Relaxed structures from a DFT study of B on Al's site at the inversion domain boundary of the type IDB* on (10-10) in AlN (P63mc)

They can include metastable forms and reference structures, such as a clean host or a free molecule. Learned potentials proposed many of the starting structures, and made any amorphous part.

A guest at one site (Al167BN168), relaxed in r2SCAN:
336
Lattice="9.3213 0 0 0 9.9579 0 0 0 37.7299" pbc="T T T"
N 0.018 3.035 0.892
N 3.089 3.035 0.892
N 6.214 3.044 0.879
Al 0.012 4.947 0.886
Al 3.094 4.947 0.886
Al 6.214 4.942 0.875
N 3.111 8.026 0.88
N 6.214 8.019 0.875
N 9.317 8.026 0.88
Al 0.014 9.918 0.935
Al 3.093 9.918 0.935
Al 6.214 9.92 0.879
N 4.664 0.56 1.766
N 7.764 0.56 1.766
Al 1.553 2.417 1.816
Al 4.658 2.455 1.77
Al 7.77 2.455 1.77
N 4.659 5.527 1.768
N 7.769 5.527 1.768
N 1.553 5.581 1.782
Al 4.661 7.427 1.768
Al 7.767 7.427 1.768
Al 1.553 7.492 1.789
N 1.553 0.487 1.974
Al 4.621 9.922 3.544
Al 7.807 9.922 3.544
N 4.644 3.033 3.568
N 7.784 3.033 3.568
N 1.553 3.085 3.558
Al 4.648 4.948 3.564
Al 7.78 4.948 3.564
Al 1.553 4.964 3.559
N 4.662 8.029 3.554
N 7.765 8.029 3.555
N 1.553 8.231 3.557
B 1.553 9.892 3.553
N 0.172 0.487 4.344
N 2.935 0.487 4.344
N 6.214 0.552 4.432
Al 0.04 2.414 4.42
Al 3.067 2.413 4.42
Al 6.214 2.451 4.442
N 6.214 5.53 4.445
N 0.012 5.583 4.441
N 3.095 5.583 4.441
Al 6.214 7.432 4.442
Al 0.017 7.494 4.434
Al 3.089 7.494 4.434
N 0.005 3.045 6.211
N 3.102 3.045 6.211
N 6.214 3.053 6.233
Al 0.004 4.945 6.229
Al 3.103 4.945 6.229
Al 6.214 4.941 6.245
N 0.006 8.034 6.241
N 3.101 8.034 6.241
N 6.214 8.028 6.237
Al 0.041 9.916 6.201
Al 3.066 9.916 6.201
Al 6.214 9.917 6.229
N 4.64 0.547 7.061
N 7.788 0.547 7.061
N 1.553 0.553 7.106
Al 1.553 2.47 7.097
Al 4.654 2.467 7.084
Al 7.774 2.467 7.084
N 1.553 5.515 7.108
N 4.656 5.521 7.102
N 7.772 5.521 7.102
Al 1.553 7.436 7.106
Al 4.656 7.444 7.099
Al 7.772 7.444 7.099
Al 1.553 0.642 8.981
Al 4.653 0.634 8.958
Al 7.775 0.634 8.958
N 1.553 2.563 8.978
N 4.658 2.554 8.966
N 7.77 2.554 8.966
Al 1.553 5.612 8.988
Al 4.659 5.617 8.983
Al 7.769 5.617 8.983
N 1.553 7.533 8.984
N 4.659 7.538 8.979
N 7.768 7.538 8.979
N 3.107 0.053 9.847
N 6.214 0.055 9.829
N 9.32 0.053 9.847
Al 3.109 3.14 9.841
Al 6.214 3.136 9.832
Al 9.319 3.14 9.841
N 6.214 5.029 9.849
Al 0 8.12 9.844
Al 3.106 8.12 9.844
Al 6.214 8.121 9.839
N 3.109 5.03 9.855
N 9.319 5.03 9.855
Al 3.108 0.651 11.645
Al 6.214 0.651 11.636
Al 9.32 0.651 11.645
N 3.108 2.549 11.642
N 6.214 2.548 11.636
N 9.32 2.549 11.642
Al 6.214 5.63 11.647
N -0.001 7.528 11.646
N 3.107 7.528 11.646
N 6.214 7.529 11.641
Al -0.001 5.63 11.651
Al 3.107 5.63 11.651
N 1.553 0.06 12.539
N 4.663 0.06 12.537
N 7.765 0.06 12.537
Al 1.553 3.136 12.539
Al 4.662 3.136 12.538
Al 7.766 3.136 12.538
N 1.553 5.038 12.543
N 4.661 5.038 12.543
N 7.766 5.038 12.543
Al 1.553 8.116 12.541
Al 4.661 8.116 12.54
Al 7.767 8.116 12.54
Al 1.553 0.649 14.336
Al 4.661 0.649 14.335
Al 7.766 0.649 14.335
N 1.553 2.549 14.336
N 4.661 2.549 14.335
N 7.767 2.549 14.335
Al 1.553 5.628 14.339
Al 4.661 5.628 14.338
Al 7.767 5.628 14.338
N 1.553 7.528 14.338
N 4.661 7.528 14.337
N 7.767 7.528 14.337
N 3.107 0.06 15.234
N 6.214 0.06 15.235
N 9.32 0.06 15.234
Al -0.001 3.138 15.234
Al 3.107 3.138 15.234
Al 6.214 3.138 15.235
N -0.001 5.039 15.236
N 3.107 5.039 15.236
N 6.214 5.039 15.237
Al -0.001 8.117 15.235
Al 3.107 8.117 15.235
Al 6.214 8.117 15.236
Al -0.001 0.649 17.03
Al 3.107 0.649 17.03
Al 6.214 0.649 17.031
N -0.001 2.55 17.03
N 3.107 2.55 17.03
N 6.214 2.549 17.031
Al -0.001 5.628 17.032
Al 3.107 5.628 17.032
Al 6.214 5.628 17.032
N -0.001 7.529 17.031
N 3.107 7.529 17.031
N 6.214 7.529 17.031
N 1.553 0.06 17.93
N 4.66 0.06 17.93
N 7.767 0.06 17.93
Al 1.553 3.138 17.929
Al 4.66 3.138 17.93
Al 7.767 3.138 17.93
N 1.553 5.039 17.931
N 4.66 5.039 17.931
N 7.767 5.039 17.931
Al 1.553 8.118 17.93
Al 4.66 8.118 17.93
Al 7.767 8.118 17.93
Al 1.553 0.649 19.726
Al 4.66 0.649 19.726
Al 7.767 0.649 19.726
N 1.553 2.55 19.725
N 4.66 2.55 19.726
N 7.767 2.55 19.725
Al 1.553 5.628 19.727
Al 4.66 5.628 19.727
Al 7.767 5.628 19.727
N 1.553 7.529 19.726
N 4.66 7.529 19.726
N 7.767 7.529 19.726
N 0 0.061 20.625
N 3.107 0.061 20.625
N 6.214 0.061 20.625
Al 0 3.139 20.624
Al 3.107 3.139 20.624
Al 6.214 3.139 20.624
N 0 5.04 20.626
N 3.107 5.04 20.626
N 6.214 5.04 20.626
Al 0 8.118 20.624
Al 3.107 8.118 20.624
Al 6.214 8.118 20.624
Al 0 0.648 22.423
Al 3.107 0.648 22.423
Al 6.214 0.648 22.423
N 0 2.55 22.42
N 3.107 2.55 22.42
N 6.214 2.55 22.42
Al 0 5.627 22.423
Al 3.107 5.627 22.423
Al 6.214 5.627 22.423
N 0 7.529 22.421
N 3.107 7.529 22.421
N 6.214 7.529 22.421
N 1.553 0.061 23.321
N 4.66 0.061 23.32
N 7.767 0.061 23.32
Al 1.553 3.142 23.314
Al 4.66 3.142 23.314
Al 7.767 3.142 23.314
N 1.553 5.04 23.32
N 4.66 5.04 23.32
N 7.767 5.04 23.32
Al 1.553 8.121 23.314
Al 4.66 8.121 23.314
Al 7.767 8.121 23.314
Al 1.553 0.653 25.123
Al 4.66 0.653 25.123
Al 7.767 0.653 25.123
N 1.553 2.544 25.112
N 4.66 2.544 25.112
N 7.767 2.544 25.112
Al 1.553 5.632 25.123
Al 4.66 5.632 25.123
Al 7.767 5.632 25.123
N 1.553 7.523 25.113
N 4.66 7.523 25.112
N 7.767 7.523 25.112
N -0.001 0.071 25.99
N 3.107 0.071 25.99
N 6.214 0.071 25.99
Al -0.001 3.128 25.983
Al 3.107 3.128 25.983
Al 6.214 3.128 25.983
N -0.001 5.049 25.989
N 3.107 5.049 25.989
N 6.214 5.049 25.989
Al -0.001 8.108 25.984
Al 3.107 8.108 25.984
Al 6.214 8.108 25.984
N -0.001 3.03 27.866
N 3.107 3.03 27.866
N 6.214 3.03 27.866
Al -0.001 4.951 27.871
Al 3.107 4.951 27.871
Al 6.214 4.951 27.871
N -0.001 8.009 27.866
N 3.107 8.009 27.866
N 6.214 8.009 27.866
Al -0.001 9.93 27.873
Al 3.107 9.93 27.873
Al 6.214 9.93 27.873
N 1.553 0.557 28.744
N 4.661 0.557 28.745
N 7.767 0.557 28.745
Al 1.553 2.447 28.732
Al 4.661 2.447 28.733
Al 7.767 2.447 28.733
N 1.553 5.536 28.742
N 4.66 5.536 28.743
N 7.767 5.536 28.743
Al 1.553 7.427 28.732
Al 4.66 7.427 28.733
Al 7.767 7.427 28.733
N 1.553 3.039 30.534
N 4.661 3.039 30.536
N 7.767 3.039 30.536
Al 1.553 4.937 30.54
Al 4.661 4.937 30.54
Al 7.767 4.937 30.54
N 1.553 8.018 30.534
N 4.661 8.018 30.535
N 7.767 8.018 30.535
Al 1.553 9.916 30.542
Al 4.661 9.916 30.544
Al 7.767 9.916 30.544
N 6.214 0.55 31.441
N 0 0.55 31.437
N 3.106 0.55 31.437
Al 0 2.452 31.432
Al 3.107 2.452 31.432
Al 6.214 2.452 31.435
N 0 5.529 31.433
N 3.107 5.529 31.433
N 6.214 5.529 31.435
Al 0 7.431 31.431
Al 3.107 7.431 31.431
Al 6.214 7.432 31.433
N 0 3.04 33.229
N 3.106 3.04 33.229
N 6.214 3.039 33.233
Al 0 4.94 33.228
Al 3.107 4.94 33.228
Al 6.214 4.94 33.231
N 0 8.019 33.228
N 3.106 8.019 33.228
N 6.214 8.02 33.231
Al 0.001 9.919 33.234
Al 3.106 9.919 33.234
Al 6.214 9.92 33.241
N 1.553 0.55 34.137
N 4.655 0.55 34.138
N 7.772 0.55 34.138
Al 1.553 2.451 34.128
Al 4.658 2.451 34.13
Al 7.77 2.451 34.13
N 1.553 5.53 34.125
N 4.659 5.53 34.127
N 7.768 5.53 34.127
Al 1.553 7.431 34.126
Al 4.659 7.431 34.127
Al 7.769 7.431 34.127
N 1.553 3.042 35.92
N 4.656 3.038 35.926
N 7.772 3.038 35.926
Al 1.553 4.941 35.919
Al 4.658 4.94 35.921
Al 7.77 4.94 35.921
N 1.553 8.019 35.921
N 4.657 8.021 35.921
N 7.771 8.021 35.921
Al 1.553 9.918 35.935
Al 4.651 9.922 35.938
Al 7.777 9.922 35.938
N 6.214 0.552 36.818
Al 0.007 2.452 36.827
Al 3.1 2.452 36.827
Al 6.214 2.45 36.817
N 0.002 5.529 36.819
N 3.105 5.529 36.819
N 6.214 5.531 36.812
Al 0.001 7.431 36.82
Al 3.105 7.431 36.82
Al 6.214 7.431 36.812
N 0.015 0.551 36.856
N 3.091 0.551 36.856

A guest at one site (Al167BN168), relaxed in r2SCAN:
336
Lattice="9.3213 0 0 0 9.9579 0 0 0 37.7299" pbc="T T T"
N 3.09 3.031 0.877
N 6.23 3.031 0.877
N -0.001 3.083 0.868
Al 3.094 4.945 0.872
Al 6.226 4.945 0.872
Al -0.001 4.961 0.867
N 3.108 8.027 0.863
N 6.212 8.027 0.863
N -0.001 8.23 0.866
B -0.001 9.888 0.86
Al 3.067 9.919 0.852
Al 6.253 9.919 0.852
N 1.381 0.486 1.655
N 7.939 0.486 1.655
N 4.66 0.55 1.743
Al 1.513 2.415 1.734
Al 7.807 2.415 1.734
N 1.541 5.58 1.75
N 7.779 5.58 1.75
Al 1.536 7.494 1.747
Al 7.784 7.494 1.747
Al 4.66 2.451 1.756
N 4.66 5.528 1.754
Al 4.66 7.432 1.754
N 1.548 3.035 3.525
N 4.66 3.043 3.547
N 7.772 3.035 3.525
Al 1.549 4.948 3.534
Al 4.66 4.943 3.549
Al 7.771 4.948 3.534
N 4.66 8.018 3.547
Al 1.511 9.918 3.506
Al 4.66 9.918 3.533
Al 7.809 9.918 3.506
N 1.547 8.026 3.551
N 7.773 8.026 3.551
N 3.087 0.55 4.399
N 6.233 0.55 4.398
N -0.001 0.559 4.443
Al 3.1 2.449 4.421
Al 6.22 2.449 4.421
Al -0.001 2.453 4.432
N -0.001 5.526 4.441
N 3.102 5.53 4.436
N 6.218 5.53 4.436
Al -0.001 7.424 4.439
Al 3.102 7.429 4.431
Al 6.217 7.429 4.431
N -0.001 3.049 6.228
N 3.103 3.045 6.221
N 6.217 3.045 6.221
Al -0.001 4.938 6.242
Al 3.105 4.937 6.237
Al 6.215 4.937 6.237
N -0.001 8.026 6.234
N 3.105 8.029 6.226
N 6.215 8.029 6.226
Al -0.001 9.916 6.237
Al 3.099 9.919 6.216
Al 6.221 9.919 6.216
N 1.554 0.542 7.099
N 4.66 0.543 7.079
N 7.766 0.542 7.099
Al 1.553 2.462 7.096
Al 4.66 2.463 7.087
Al 7.767 2.462 7.096
N 1.554 5.521 7.106
N 4.66 5.52 7.1
N 7.766 5.521 7.106
Al 1.554 7.442 7.1
Al 4.66 7.444 7.095
Al 7.766 7.442 7.1
Al 1.554 0.638 8.981
Al 4.66 0.636 8.97
Al 7.766 0.638 8.981
N 1.553 2.559 8.977
N 4.66 2.557 8.97
N 7.767 2.559 8.977
Al 1.553 5.618 8.986
Al 4.66 5.619 8.982
Al 7.767 5.618 8.986
N 1.553 7.539 8.981
N 4.66 7.539 8.977
N 7.767 7.539 8.981
N 3.109 0.054 9.85
N 6.211 0.054 9.85
Al -0.001 3.142 9.844
Al 3.108 3.141 9.841
Al 6.212 3.141 9.841
Al -0.001 8.121 9.846
Al 3.107 8.122 9.844
Al 6.213 8.122 9.844
N -0.001 0.054 9.852
N -0.001 5.033 9.856
N 3.108 5.032 9.855
N 6.212 5.032 9.855
Al 3.108 0.653 11.649
Al 6.212 0.653 11.649
N -0.001 2.551 11.646
N 3.107 2.551 11.644
N 6.213 2.551 11.644
N -0.001 7.53 11.647
N 3.107 7.53 11.646
N 6.213 7.53 11.646
Al -0.001 0.653 11.651
Al -0.001 5.632 11.653
Al 3.107 5.631 11.652
Al 6.213 5.631 11.652
N 1.554 0.061 12.544
N 4.66 0.061 12.545
N 7.766 0.061 12.544
Al 1.553 3.138 12.543
Al 4.66 3.138 12.543
Al 7.767 3.138 12.543
N 1.553 5.04 12.546
N 4.66 5.04 12.546
N 7.767 5.04 12.546
Al 1.553 8.117 12.544
Al 4.66 8.117 12.544
Al 7.767 8.117 12.544
Al 1.553 0.65 14.341
Al 4.66 0.65 14.341
Al 7.767 0.65 14.341
N 1.553 2.551 14.34
N 4.66 2.551 14.34
N 7.767 2.551 14.34
Al 1.553 5.629 14.342
Al 4.66 5.629 14.342
Al 7.767 5.629 14.342
N 1.553 7.53 14.341
N 4.66 7.53 14.341
N 7.767 7.53 14.341
N -0.001 0.061 15.239
N 3.106 0.061 15.24
N 6.214 0.061 15.24
Al -0.001 3.139 15.239
Al 3.107 3.139 15.239
Al 6.214 3.139 15.239
N -0.001 5.04 15.24
N 3.106 5.04 15.241
N 6.214 5.04 15.241
Al -0.001 8.118 15.239
Al 3.106 8.118 15.24
Al 6.214 8.118 15.24
Al -0.001 0.65 17.035
Al 3.106 0.65 17.036
Al 6.214 0.65 17.036
N -0.001 2.551 17.035
N 3.106 2.551 17.035
N 6.214 2.551 17.035
Al -0.001 5.629 17.036
Al 3.106 5.629 17.036
Al 6.214 5.629 17.036
N -0.001 7.53 17.035
N 3.106 7.53 17.035
N 6.214 7.53 17.035
N 1.553 0.061 17.935
N 4.66 0.061 17.935
N 7.767 0.061 17.935
Al 1.553 3.14 17.934
Al 4.66 3.14 17.934
Al 7.767 3.14 17.934
N 1.553 5.04 17.935
N 4.66 5.04 17.935
N 7.767 5.04 17.935
Al 1.553 8.119 17.934
Al 4.66 8.119 17.934
Al 7.767 8.119 17.934
Al 1.553 0.65 19.731
Al 4.66 0.65 19.731
Al 7.767 0.65 19.731
N 1.553 2.551 19.73
N 4.66 2.551 19.73
N 7.767 2.551 19.73
Al 1.553 5.629 19.731
Al 4.66 5.629 19.731
Al 7.767 5.629 19.731
N 1.553 7.53 19.73
N 4.66 7.53 19.73
N 7.767 7.53 19.73
N -0.001 0.061 20.63
N 3.106 0.061 20.63
N 6.214 0.061 20.63
Al -0.001 3.14 20.628
Al 3.106 3.14 20.628
Al 6.214 3.14 20.628
N -0.001 5.04 20.63
N 3.106 5.04 20.63
N 6.214 5.04 20.63
Al -0.001 8.119 20.629
Al 3.106 8.119 20.628
Al 6.214 8.119 20.628
Al -0.001 0.649 22.427
Al 3.107 0.649 22.427
Al 6.214 0.649 22.427
N -0.001 2.551 22.425
N 3.107 2.551 22.425
N 6.214 2.551 22.425
Al -0.001 5.628 22.427
Al 3.107 5.628 22.427
Al 6.214 5.628 22.427
N -0.001 7.53 22.425
N 3.107 7.53 22.425
N 6.214 7.53 22.425
N 1.553 0.062 23.325
N 4.66 0.062 23.325
N 7.767 0.062 23.325
Al 1.553 3.143 23.318
Al 4.66 3.143 23.318
Al 7.767 3.143 23.318
N 1.553 5.041 23.324
N 4.66 5.041 23.324
N 7.767 5.041 23.324
Al 1.553 8.122 23.319
Al 4.66 8.122 23.319
Al 7.767 8.122 23.319
Al 1.553 0.653 25.128
Al 4.66 0.653 25.128
Al 7.767 0.653 25.128
N 1.553 2.544 25.116
N 4.66 2.544 25.116
N 7.767 2.544 25.116
Al 1.553 5.632 25.127
Al 4.66 5.632 25.127
Al 7.767 5.632 25.127
N 1.553 7.523 25.117
N 4.66 7.523 25.117
N 7.767 7.523 25.117
N -0.001 0.071 25.995
N 3.107 0.071 25.996
N 6.213 0.071 25.996
Al -0.001 3.128 25.987
Al 3.107 3.128 25.988
Al 6.213 3.128 25.988
N -0.001 5.049 25.993
N 3.107 5.049 25.994
N 6.213 5.049 25.994
Al -0.001 8.108 25.988
Al 3.107 8.108 25.988
Al 6.213 8.108 25.988
N -0.001 3.029 27.869
N 3.107 3.029 27.87
N 6.213 3.029 27.87
Al -0.001 4.95 27.874
Al 3.107 4.95 27.875
Al 6.213 4.95 27.875
N -0.001 8.009 27.869
N 3.107 8.009 27.87
N 6.213 8.009 27.87
Al -0.001 9.929 27.877
Al 3.107 9.929 27.879
Al 6.213 9.929 27.879
N 1.553 0.556 28.75
N 7.767 0.556 28.75
Al 1.553 2.447 28.736
Al 4.66 2.447 28.739
Al 7.767 2.447 28.736
N 1.553 5.535 28.745
N 4.66 5.535 28.747
N 7.767 5.535 28.745
Al 1.553 7.426 28.735
Al 4.66 7.427 28.738
Al 7.767 7.426 28.735
N 4.66 0.556 28.754
N 1.553 3.038 30.538
N 4.66 3.037 30.542
N 7.767 3.038 30.538
Al 1.553 4.936 30.542
Al 4.66 4.936 30.545
Al 7.767 4.936 30.542
N 1.552 8.018 30.537
N 4.66 8.018 30.54
N 7.768 8.018 30.537
Al 1.552 9.915 30.548
Al 7.768 9.915 30.548
Al 4.66 9.917 30.555
N -0.001 0.549 31.446
N 3.102 0.549 31.448
N 6.218 0.549 31.448
Al -0.001 2.451 31.436
Al 3.104 2.451 31.438
Al 6.216 2.451 31.438
N -0.001 5.529 31.434
N 3.105 5.528 31.436
N 6.215 5.528 31.436
Al -0.001 7.43 31.434
Al 3.105 7.431 31.435
Al 6.215 7.431 31.435
N -0.001 3.04 33.23
N 3.102 3.037 33.235
N 6.218 3.037 33.235
Al -0.001 4.939 33.229
Al 3.104 4.938 33.231
Al 6.216 4.938 33.231
N -0.001 8.017 33.23
N 3.103 8.02 33.231
N 6.217 8.02 33.231
Al -0.001 9.916 33.245
Al 3.097 9.92 33.248
Al 6.223 9.92 33.248
N 4.66 0.55 34.127
Al 4.66 2.449 34.126
Al 1.546 2.45 34.136
Al 7.774 2.45 34.136
N 1.551 5.528 34.129
N 4.66 5.529 34.121
N 7.769 5.528 34.129
Al 1.551 7.43 34.129
Al 4.66 7.43 34.121
Al 7.769 7.43 34.129
N 1.537 0.55 34.165
N 7.783 0.55 34.165
N 1.535 3.033 35.931
N 4.66 3.043 35.918
N 7.785 3.033 35.931
Al 1.54 4.945 35.925
Al 4.66 4.94 35.914
Al 7.779 4.945 35.925
N 1.556 8.025 35.919
N 4.66 8.017 35.914
N 7.763 8.025 35.919
Al 4.66 9.918 35.918
Al 1.539 9.916 35.974
Al 7.781 9.916 35.974
N 3.11 0.559 36.806
N 6.21 0.559 36.806
Al 3.104 2.454 36.81
Al 6.216 2.454 36.81
N 3.105 5.526 36.807
N 6.215 5.526 36.807
N -0.001 5.579 36.822
Al 3.107 7.426 36.807
Al 6.213 7.426 36.807
Al -0.001 7.491 36.828
Al -0.001 2.415 36.856
N -0.001 0.485 37.014

A guest at one site (Al167BN168), relaxed in r2SCAN:
336
Lattice="9.3213 0 0 0 9.9579 0 0 0 37.7299" pbc="T T T"
N 0 3.041 0.868
N 3.107 3.041 0.868
N 6.214 3.041 0.868
Al 0 4.941 0.869
Al 3.107 4.941 0.869
Al 6.214 4.941 0.869
N 0 8.02 0.868
N 3.107 8.02 0.868
N 6.214 8.02 0.868
Al 0 9.92 0.869
Al 3.107 9.92 0.869
Al 6.214 9.92 0.869
N 1.554 0.551 1.768
N 4.661 0.551 1.768
N 7.768 0.551 1.768
Al 1.554 2.451 1.767
Al 4.661 2.451 1.767
Al 7.768 2.451 1.767
N 1.554 5.53 1.768
N 4.661 5.53 1.768
N 7.768 5.53 1.768
Al 1.554 7.43 1.766
Al 4.661 7.43 1.766
Al 7.768 7.43 1.766
N 1.554 3.041 3.563
N 4.661 3.041 3.563
N 7.767 3.041 3.563
Al 1.554 4.942 3.565
Al 4.661 4.942 3.565
Al 7.768 4.942 3.565
N 1.554 8.02 3.563
N 4.661 8.02 3.563
N 7.767 8.02 3.563
Al 1.554 9.921 3.566
Al 4.661 9.921 3.566
Al 7.767 9.921 3.566
N 0 0.551 4.463
N 3.107 0.551 4.465
N 6.214 0.551 4.465
Al 0 2.449 4.456
Al 3.107 2.449 4.457
Al 6.214 2.449 4.457
N 0 5.53 4.462
N 3.107 5.53 4.462
N 6.214 5.53 4.462
Al 0 7.428 4.456
Al 3.107 7.428 4.457
Al 6.214 7.428 4.457
N 0 3.047 6.254
N 3.108 3.047 6.255
N 6.213 3.047 6.255
Al 0 4.938 6.264
Al 3.108 4.938 6.265
Al 6.214 4.938 6.265
N 0 8.027 6.253
N 3.107 8.027 6.254
N 6.214 8.027 6.254
Al 0 9.917 6.266
Al 3.108 9.917 6.268
Al 6.214 9.917 6.268
N 1.553 0.541 7.134
N 4.661 0.54 7.139
N 7.768 0.541 7.134
Al 1.553 2.462 7.125
Al 4.661 2.461 7.128
Al 7.768 2.462 7.125
N 1.554 5.522 7.13
N 4.661 5.522 7.132
N 7.768 5.522 7.13
Al 1.554 7.443 7.124
Al 4.661 7.443 7.127
Al 7.768 7.443 7.124
Al 1.552 0.642 9.017
Al 4.661 0.641 9.024
Al 7.769 0.642 9.017
N 1.553 2.563 9.006
N 4.661 2.562 9.01
N 7.768 2.563 9.006
Al 1.553 5.621 9.011
Al 4.661 5.621 9.014
Al 7.768 5.621 9.011
N 1.553 7.542 9.006
N 4.661 7.544 9.01
N 7.768 7.542 9.006
N 0 0.058 9.893
N 3.102 0.058 9.894
N 6.219 0.058 9.894
Al 0 3.145 9.872
Al 3.106 3.144 9.873
Al 6.215 3.144 9.873
N 0 5.036 9.881
N 3.106 5.036 9.882
N 6.215 5.036 9.882
Al 0 8.125 9.873
Al 3.105 8.125 9.875
Al 6.216 8.125 9.875
Al 0 0.658 11.693
Al 3.097 0.654 11.696
Al 6.224 0.654 11.696
N 0 2.554 11.673
N 3.104 2.552 11.674
N 6.218 2.552 11.674
Al 0 5.635 11.677
Al 3.105 5.636 11.679
Al 6.217 5.636 11.679
N 0 7.532 11.673
N 3.102 7.535 11.678
N 6.219 7.535 11.678
N 1.538 0.064 12.609
N 4.661 0.063 12.571
N 7.783 0.064 12.609
Al 1.552 3.141 12.571
Al 4.661 3.141 12.563
Al 7.77 3.141 12.571
N 1.552 5.044 12.572
N 4.661 5.042 12.564
N 7.77 5.044 12.572
Al 1.547 8.12 12.578
Al 4.661 8.122 12.568
Al 7.775 8.12 12.578
Al 1.54 0.656 14.418
Al 4.661 0.654 14.362
Al 7.782 0.656 14.418
N 1.557 2.547 14.362
N 7.764 2.547 14.362
N 4.661 2.555 14.357
Al 1.541 5.627 14.369
Al 4.661 5.632 14.358
Al 7.78 5.627 14.369
N 1.535 7.539 14.375
N 4.661 7.529 14.361
N 7.786 7.539 14.375
N 3.111 0.055 15.249
N 6.211 0.055 15.249
Al 0 3.081 15.271
Al 3.108 3.146 15.25
Al 6.214 3.146 15.25
N 0 4.993 15.265
N 3.105 5.046 15.25
N 6.216 5.046 15.25
Al 3.105 8.118 15.253
Al 6.217 8.118 15.253
Al 0 8.157 15.299
N 0 0.129 15.458
B 0 0.684 17.033
Al 3.068 0.653 17.025
Al 6.253 0.653 17.025
N 0 2.342 17.039
N 3.109 2.544 17.036
N 6.212 2.544 17.036
Al 0 5.611 17.04
Al 3.095 5.627 17.045
Al 6.227 5.627 17.045
N 0 7.489 17.041
N 3.091 7.541 17.05
N 6.231 7.541 17.05
N 1.382 0.128 17.828
N 7.939 0.128 17.828
N 4.661 0.064 17.916
Al 1.536 3.077 17.921
Al 4.661 3.14 17.928
Al 7.785 3.077 17.921
N 1.541 4.991 17.923
N 4.661 5.044 17.927
N 7.78 4.991 17.923
Al 4.661 8.12 17.93
Al 1.514 8.157 17.908
Al 7.808 8.157 17.908
Al 1.512 0.655 19.678
Al 4.661 0.655 19.705
Al 7.809 0.655 19.678
N 1.548 2.546 19.724
N 7.774 2.546 19.724
N 4.661 2.553 19.72
Al 1.55 5.625 19.706
Al 4.661 5.63 19.72
Al 7.772 5.625 19.706
N 1.549 7.537 19.698
N 4.661 7.529 19.72
N 7.772 7.537 19.698
N 0 0.055 20.616
N 3.087 0.064 20.572
N 6.234 0.064 20.572
Al 0 3.145 20.617
Al 3.103 3.141 20.609
Al 6.218 3.141 20.609
N 0 5.045 20.614
N 3.103 5.042 20.61
N 6.219 5.042 20.61
Al 0 8.117 20.61
Al 3.101 8.12 20.6
Al 6.22 8.12 20.6
Al 3.099 0.649 22.384
Al 6.222 0.649 22.384
Al 0 0.651 22.405
N 0 2.553 22.409
N 3.106 2.55 22.402
N 6.216 2.55 22.402
Al 0 5.63 22.409
Al 3.105 5.631 22.404
Al 6.216 5.631 22.404
N 0 7.53 22.405
N 3.104 7.534 22.398
N 6.217 7.534 22.398
N 1.555 0.063 23.298
N 4.661 0.064 23.279
N 7.767 0.063 23.298
Al 1.555 3.144 23.298
Al 4.661 3.142 23.292
Al 7.767 3.144 23.298
N 1.554 5.042 23.304
N 4.661 5.042 23.299
N 7.767 5.042 23.304
Al 1.553 8.124 23.295
Al 4.661 8.124 23.287
Al 7.768 8.124 23.295
Al 1.555 0.654 25.1
Al 4.661 0.653 25.09
Al 7.767 0.654 25.1
N 1.554 2.545 25.095
N 4.661 2.544 25.09
N 7.767 2.545 25.095
Al 1.554 5.633 25.105
Al 4.661 5.634 25.101
Al 7.767 5.633 25.105
N 1.554 7.524 25.092
N 4.661 7.525 25.087
N 7.768 7.524 25.092
N 0 0.072 25.967
N 3.11 0.072 25.964
N 6.212 0.072 25.964
Al 0 3.13 25.965
Al 3.108 3.13 25.963
Al 6.213 3.13 25.963
N 0 5.051 25.971
N 3.108 5.051 25.97
N 6.213 5.051 25.97
Al 0 8.109 25.963
Al 3.108 8.109 25.961
Al 6.213 8.109 25.961
N 0 3.032 27.846
N 3.108 3.032 27.845
N 6.214 3.032 27.845
N 0 8.011 27.844
N 3.107 8.011 27.843
N 6.214 8.011 27.843
Al 0 9.932 27.849
Al 3.108 9.932 27.847
Al 6.213 9.932 27.847
Al 0 4.952 27.852
Al 3.108 4.952 27.851
Al 6.214 4.952 27.851
N 1.554 0.558 28.72
N 4.661 0.558 28.721
N 7.767 0.558 28.72
Al 1.554 2.449 28.711
Al 4.661 2.449 28.712
Al 7.767 2.449 28.711
N 1.554 5.538 28.722
N 4.661 5.538 28.722
N 7.767 5.538 28.722
Al 1.554 7.429 28.71
Al 4.661 7.429 28.711
Al 7.767 7.429 28.71
N 1.554 3.041 30.514
N 4.661 3.041 30.514
N 7.768 3.041 30.514
Al 1.554 4.939 30.52
Al 4.661 4.939 30.52
Al 7.768 4.939 30.52
N 1.554 8.02 30.513
N 4.661 8.02 30.513
N 7.768 8.02 30.513
Al 1.554 9.918 30.519
Al 4.661 9.918 30.519
Al 7.767 9.918 30.519
N 0 0.551 31.412
N 3.107 0.551 31.413
N 6.214 0.551 31.413
Al 0 2.453 31.411
Al 3.107 2.453 31.411
Al 6.214 2.453 31.411
N 0 5.53 31.413
N 3.107 5.53 31.414
N 6.214 5.53 31.414
Al 0 7.432 31.411
Al 3.107 7.432 31.411
Al 6.214 7.432 31.411
N 0 3.041 33.208
N 3.107 3.041 33.209
N 6.214 3.041 33.209
Al 0 4.941 33.21
Al 3.107 4.941 33.21
Al 6.214 4.941 33.21
N 0 8.02 33.208
N 3.107 8.02 33.208
N 6.214 8.02 33.208
Al 0 9.92 33.209
Al 3.107 9.92 33.209
Al 6.214 9.92 33.209
N 1.553 0.551 34.108
N 4.661 0.551 34.108
N 7.768 0.551 34.108
Al 1.553 2.452 34.107
Al 4.661 2.452 34.107
Al 7.768 2.452 34.107
N 1.553 5.53 34.108
N 4.661 5.53 34.108
N 7.768 5.53 34.108
Al 1.553 7.431 34.107
Al 4.661 7.431 34.107
Al 7.768 7.431 34.107
N 1.553 3.041 35.903
N 4.661 3.041 35.903
N 7.768 3.041 35.903
Al 1.553 4.941 35.904
Al 4.661 4.941 35.904
Al 7.768 4.941 35.904
N 1.553 8.02 35.903
N 4.661 8.02 35.903
N 7.768 8.02 35.903
Al 1.553 9.92 35.904
Al 4.661 9.92 35.904
Al 7.768 9.92 35.904
N 0 0.551 36.803
N 3.107 0.551 36.803
N 6.214 0.551 36.803
Al 0 2.452 36.802
Al 3.107 2.452 36.802
Al 6.214 2.452 36.802
N 0 5.53 36.803
N 3.107 5.53 36.803
N 6.214 5.53 36.803
Al 0 7.431 36.802
Al 3.107 7.431 36.802
Al 6.214 7.431 36.802
